Relaxed surfaces of Ba3P (R-3m)

Miller indices refer to the conventional cell with roughly a = 4.6 Å, c = 35.4 Å. A slab's termination, or an adsorbate's site, needn't be the most stable one. Unless it was free, the lattice is the bulk crystal's, which may come from another functional.

A (0001) slab (12 Ba and 4 P atoms), relaxed in r2SCAN+rVV10 with the first 11 atoms held:
16
Lattice="4.6159 0 0 -2.3079 3.9975 0 0 0 58.3528" pbc="T T F"
P 2.308 1.332 13.698
Ba 0 0 15.408
Ba 0 2.665 19.496
Ba 2.308 1.332 23.671
P 0 0 25.38
Ba 0 2.665 27.089
Ba 2.308 1.332 31.264
Ba 0 0 35.352
P 0 2.665 37.062
Ba 2.308 1.332 38.772
Ba 0 0 42.86
Ba 0 0 7.847
Ba 0 2.665 11.979
Ba 0 2.665 46.851
P 2.308 1.332 48.647
Ba 0 0 50.269
